Relaxed crystal structures

LiBaH3 (Pm-3m), relaxed in PBE:
{"group": "Pm-3m", "cell": {"a": 3.999}, "sites": [["Ba", "1a", 0, 0, 0], ["Li", "1b", 0.5, 0.5, 0.5], ["H", "3c", 0, 0.5, 0.5]]}

LiEuH3 (Pm-3m), relaxed in PBE:
{"group": "Pm-3m", "cell": {"a": 3.717}, "sites": [["Eu", "1a", 0, 0, 0], ["Li", "1b", 0.5, 0.5, 0.5], ["H", "3c", 0, 0.5, 0.5]]}

LiLaH3 (Pm-3m), relaxed in PBE:
{"group": "Pm-3m", "cell": {"a": 3.776}, "sites": [["La", "1a", 0, 0, 0], ["Li", "1b", 0.5, 0.5, 0.5], ["H", "3c", 0, 0.5, 0.5]]}

LiYbH3 (Pm-3m), relaxed in PBE:
{"group": "Pm-3m", "cell": {"a": 3.582}, "sites": [["Yb", "1a", 0, 0, 0], ["Li", "1b", 0.5, 0.5, 0.5], ["H", "3c", 0, 0.5, 0.5]]}
